Relaxed structures from a DFT study of SiF3I adsorbed on Ru/Si-terminated CsCl-type RuSi(110)

They can include metastable forms and reference structures, such as a clean host or a free molecule. Learned potentials proposed many of the starting structures, and made any amorphous part.

A slab (F3IRu32Si33), relaxed in rev-vdW-DF2 with the first 32 atoms held:
69
Lattice="10.1525 0 0 -3.3842 9.5719 0 0 0 25" pbc="T T F"
Ru 0.846 1.196 6
Si 3.384 1.196 6
Ru 5.922 1.196 6
Si 8.46 1.196 6
Si 0 3.59 6
Ru 2.538 3.59 6
Si 5.076 3.59 6
Ru 7.614 3.59 6
Ru -0.846 5.982 6
Si 1.692 5.982 6
Ru 4.23 5.982 6
Si 6.768 5.982 6
Si -1.692 8.375 6
Ru 0.846 8.375 6
Si 3.384 8.375 6
Ru 5.922 8.375 6
Si 0 0 8.072
Ru 2.538 0 8.072
Si 5.076 0 8.072
Ru 7.614 0 8.072
Ru -0.846 2.393 8.072
Si 1.692 2.393 8.072
Ru 4.23 2.393 8.072
Si 6.768 2.393 8.072
Si -1.692 4.786 8.072
Ru 0.846 4.786 8.072
Si 3.384 4.786 8.072
Ru 5.922 4.786 8.072
Ru -2.538 7.179 8.072
Si 0 7.179 8.072
Ru 2.538 7.179 8.072
Si 5.076 7.179 8.072
Ru 0.809 1.222 10.122
Ru 5.921 1.202 10.091
Ru 2.54 3.583 10.092
Ru 7.65 3.563 10.121
Ru -0.853 5.982 10.093
Ru 4.232 5.981 10.083
Ru 0.844 8.377 10.084
Ru 5.929 8.377 10.092
Si 3.39 1.194 10.182
Si 8.455 1.188 10.197
Si 0.004 3.597 10.201
Si 5.073 3.591 10.182
Si 1.695 5.986 10.172
Si 6.765 5.987 10.182
Si -1.69 8.373 10.183
Si 3.381 8.371 10.17
Ru 2.535 0.003 12.118
Ru 4.234 2.393 12.133
Ru 0.86 4.805 12.122
Ru 5.926 4.783 12.118
Ru -2.54 7.182 12.135
Ru 2.538 7.178 12.116
Ru 4.216 9.552 12.119
Si 1.724 2.405 12.22
Si 6.746 2.382 12.23
Ru 9.304 2.394 12.239
Si -1.693 4.82 12.222
Si 6.767 9.548 12.231
Si 3.396 4.796 12.291
Si 0.006 7.194 12.291
Si 5.07 7.161 12.286
Si 1.68 9.562 12.289
I -0.648 2.616 15.042
F 6.472 1.279 15.638
F 4.954 9.073 15.584
Si 7.971 0.972 16.03
F 8.11 1.069 17.604

A slab (F3IRu32Si33), relaxed in rev-vdW-DF2 with the first 32 atoms held:
69
Lattice="10.1525 0 0 -3.3842 9.5719 0 0 0 25" pbc="T T F"
Ru 0.846 1.196 6
Si 3.384 1.196 6
Ru 5.922 1.196 6
Si 8.46 1.196 6
Si 0 3.59 6
Ru 2.538 3.59 6
Si 5.076 3.59 6
Ru 7.614 3.59 6
Ru -0.846 5.982 6
Si 1.692 5.982 6
Ru 4.23 5.982 6
Si 6.768 5.982 6
Si -1.692 8.375 6
Ru 0.846 8.375 6
Si 3.384 8.375 6
Ru 5.922 8.375 6
Si 0 0 8.072
Ru 2.538 0 8.072
Si 5.076 0 8.072
Ru 7.614 0 8.072
Ru -0.846 2.393 8.072
Si 1.692 2.393 8.072
Ru 4.23 2.393 8.072
Si 6.768 2.393 8.072
Si -1.692 4.786 8.072
Ru 0.846 4.786 8.072
Si 3.384 4.786 8.072
Ru 5.922 4.786 8.072
Ru -2.538 7.179 8.072
Si 0 7.179 8.072
Ru 2.538 7.179 8.072
Si 5.076 7.179 8.072
Ru 0.81 1.222 10.121
Ru 5.92 1.202 10.092
Ru 2.539 3.583 10.092
Ru 7.651 3.563 10.122
Ru -0.852 5.981 10.092
Ru 4.232 5.981 10.084
Ru 0.844 8.377 10.083
Ru 5.929 8.376 10.093
Si 3.387 1.195 10.182
Si 8.456 1.19 10.201
Si 0.006 3.598 10.197
Si 5.071 3.591 10.182
Si 1.695 5.987 10.171
Si 6.766 5.985 10.183
Si -1.689 8.371 10.182
Si 3.381 8.372 10.172
Ru 2.534 0.003 12.118
Ru 4.227 2.393 12.133
Ru 0.861 4.806 12.119
Ru 5.925 4.783 12.118
Ru -2.536 7.176 12.135
Ru 2.539 7.18 12.116
Ru 4.216 9.553 12.122
Ru -0.844 2.392 12.239
Si 1.714 2.404 12.23
Si 6.736 2.381 12.221
Si -1.691 4.81 12.231
Si 6.769 9.538 12.222
Si 3.397 4.796 12.289
Si 0.007 7.197 12.286
Si 5.071 7.164 12.291
Si 1.68 9.562 12.291
I 9.111 2.17 15.044
F 1.986 3.516 15.645
F 0.114 5.29 15.578
Si 0.485 3.822 16.031
F 0.341 3.732 17.604

A slab (F3IRu32Si33), relaxed in rev-vdW-DF2 with the first 32 atoms held:
69
Lattice="10.1525 0 0 -3.3842 9.5719 0 0 0 25" pbc="T T F"
Ru 0.846 1.196 6
Si 3.384 1.196 6
Ru 5.922 1.196 6
Si 8.46 1.196 6
Si 0 3.59 6
Ru 2.538 3.59 6
Si 5.076 3.59 6
Ru 7.614 3.59 6
Ru -0.846 5.982 6
Si 1.692 5.982 6
Ru 4.23 5.982 6
Si 6.768 5.982 6
Si -1.692 8.375 6
Ru 0.846 8.375 6
Si 3.384 8.375 6
Ru 5.922 8.375 6
Si 0 0 8.072
Ru 2.538 0 8.072
Si 5.076 0 8.072
Ru 7.614 0 8.072
Ru -0.846 2.393 8.072
Si 1.692 2.393 8.072
Ru 4.23 2.393 8.072
Si 6.768 2.393 8.072
Si -1.692 4.786 8.072
Ru 0.846 4.786 8.072
Si 3.384 4.786 8.072
Ru 5.922 4.786 8.072
Ru -2.538 7.179 8.072
Si 0 7.179 8.072
Ru 2.538 7.179 8.072
Si 5.076 7.179 8.072
Ru 0.846 1.191 10.092
Ru 5.959 1.172 10.124
Ru 2.54 3.588 10.083
Ru 7.609 3.588 10.092
Ru -0.847 5.984 10.083
Ru 4.235 5.985 10.092
Ru 0.845 8.382 10.091
Ru 5.889 8.399 10.121
Si 3.379 1.199 10.183
Si 8.467 1.203 10.202
Si 0.003 3.593 10.173
Si 5.072 3.593 10.183
Si 1.689 5.979 10.172
Si 6.772 5.978 10.182
Si -1.687 8.374 10.182
Si 3.379 8.368 10.201
Ru 2.537 0.001 12.133
Ru -0.83 2.418 12.122
Ru 4.231 2.392 12.119
Ru 0.846 4.786 12.118
Ru 5.921 4.786 12.133
Ru 2.518 7.156 12.121
Ru 7.613 7.178 12.118
Si 0.026 0.011 12.222
Si 6.767 2.424 12.219
Si 5.073 7.152 12.219
Si 1.664 9.56 12.221
Ru 4.236 9.568 12.235
Si 1.705 2.406 12.291
Si -1.685 4.802 12.288
Si 3.377 4.77 12.292
Si -0.014 7.167 12.29
I 7.472 0.196 15.04
F 7.054 8.28 15.616
F 5.085 6.619 15.678
Si 5.552 8.079 16.06
F 5.46 8.244 17.631

A slab (F3IRu32Si33), relaxed in rev-vdW-DF2 with the first 32 atoms held:
69
Lattice="10.1525 0 0 -3.3842 9.5719 0 0 0 25" pbc="T T F"
Ru 0.846 1.196 6
Si 3.384 1.196 6
Ru 5.922 1.196 6
Si 8.46 1.196 6
Si 0 3.59 6
Ru 2.538 3.59 6
Si 5.076 3.59 6
Ru 7.614 3.59 6
Ru -0.846 5.982 6
Si 1.692 5.982 6
Ru 4.23 5.982 6
Si 6.768 5.982 6
Si -1.692 8.375 6
Ru 0.846 8.375 6
Si 3.384 8.375 6
Ru 5.922 8.375 6
Si 0 0 8.072
Ru 2.538 0 8.072
Si 5.076 0 8.072
Ru 7.614 0 8.072
Ru -0.846 2.393 8.072
Si 1.692 2.393 8.072
Ru 4.23 2.393 8.072
Si 6.768 2.393 8.072
Si -1.692 4.786 8.072
Ru 0.846 4.786 8.072
Si 3.384 4.786 8.072
Ru 5.922 4.786 8.072
Ru -2.538 7.179 8.072
Si 0 7.179 8.072
Ru 2.538 7.179 8.072
Si 5.076 7.179 8.072
Ru 0.844 1.198 10.084
Ru 5.929 1.197 10.092
Ru 2.536 3.595 10.092
Ru 7.578 3.616 10.122
Ru -0.845 5.976 10.091
Ru 4.267 5.957 10.122
Ru 0.848 8.374 10.083
Ru 5.916 8.374 10.091
Si 3.381 1.193 10.172
Si 8.464 1.192 10.182
Si 0.003 3.588 10.182
Si 5.072 3.583 10.201
Si 1.687 5.984 10.182
Si 6.774 5.991 10.197
Si -1.689 8.38 10.17
Si 3.382 8.378 10.182
Ru 2.538 0.001 12.116
Ru 4.217 2.374 12.123
Ru 9.303 2.396 12.118
Ru 0.842 4.786 12.134
Ru -2.524 7.2 12.118
Ru 2.541 7.176 12.118
Ru 4.232 9.569 12.134
Si 6.768 2.358 12.221
Si -1.67 4.797 12.231
Si 3.351 4.774 12.221
Ru 5.923 4.786 12.24
Si 5.079 7.203 12.232
Si 0.006 0.017 12.288
Si 1.68 2.383 12.292
Si 0.013 7.19 12.289
Si 1.686 9.557 12.291
I 5.741 4.546 15.042
F -1.534 6.2 15.621
F 6.568 7.764 15.61
Si 7.1 6.337 16.032
F 6.992 6.207 17.606

A slab (F3IRu32Si33), relaxed in rev-vdW-DF2 with the first 32 atoms held:
69
Lattice="10.1525 0 0 -3.3842 9.5719 0 0 0 25" pbc="T T F"
Ru 0.846 1.196 6
Si 3.384 1.196 6
Ru 5.922 1.196 6
Si 8.46 1.196 6
Si 0 3.59 6
Ru 2.538 3.59 6
Si 5.076 3.59 6
Ru 7.614 3.59 6
Ru -0.846 5.982 6
Si 1.692 5.982 6
Ru 4.23 5.982 6
Si 6.768 5.982 6
Si -1.692 8.375 6
Ru 0.846 8.375 6
Si 3.384 8.375 6
Ru 5.922 8.375 6
Si 0 0 8.072
Ru 2.538 0 8.072
Si 5.076 0 8.072
Ru 7.614 0 8.072
Ru -0.846 2.393 8.072
Si 1.692 2.393 8.072
Ru 4.23 2.393 8.072
Si 6.768 2.393 8.072
Si -1.692 4.786 8.072
Ru 0.846 4.786 8.072
Si 3.384 4.786 8.072
Ru 5.922 4.786 8.072
Ru -2.538 7.179 8.072
Si 0 7.179 8.072
Ru 2.538 7.179 8.072
Si 5.076 7.179 8.072
Ru 0.846 1.191 10.092
Ru 5.959 1.172 10.124
Ru 2.54 3.588 10.083
Ru 7.609 3.588 10.092
Ru -0.847 5.984 10.082
Ru 4.236 5.985 10.092
Ru 0.845 8.382 10.091
Ru 5.889 8.399 10.121
Si 3.379 1.198 10.183
Si 8.467 1.203 10.202
Si 0.003 3.593 10.173
Si 5.072 3.593 10.183
Si 1.689 5.979 10.172
Si 6.772 5.978 10.182
Si -1.688 8.373 10.182
Si 3.379 8.367 10.201
Ru 2.537 0.001 12.133
Ru -0.83 2.418 12.122
Ru 4.231 2.392 12.119
Ru 0.846 4.786 12.118
Ru 5.921 4.786 12.133
Ru 2.518 7.155 12.121
Ru 7.613 7.178 12.117
Si 0.026 0.011 12.223
Si 6.768 2.423 12.219
Si 5.073 7.153 12.219
Si 1.664 9.56 12.22
Ru 4.236 9.567 12.235
Si 1.705 2.405 12.291
Si -1.685 4.802 12.289
Si 3.377 4.77 12.292
Si -0.015 7.167 12.29
I 7.461 0.181 15.04
F 7.072 8.329 15.624
F 5.14 6.624 15.674
Si 5.573 8.093 16.061
F 5.473 8.251 17.633
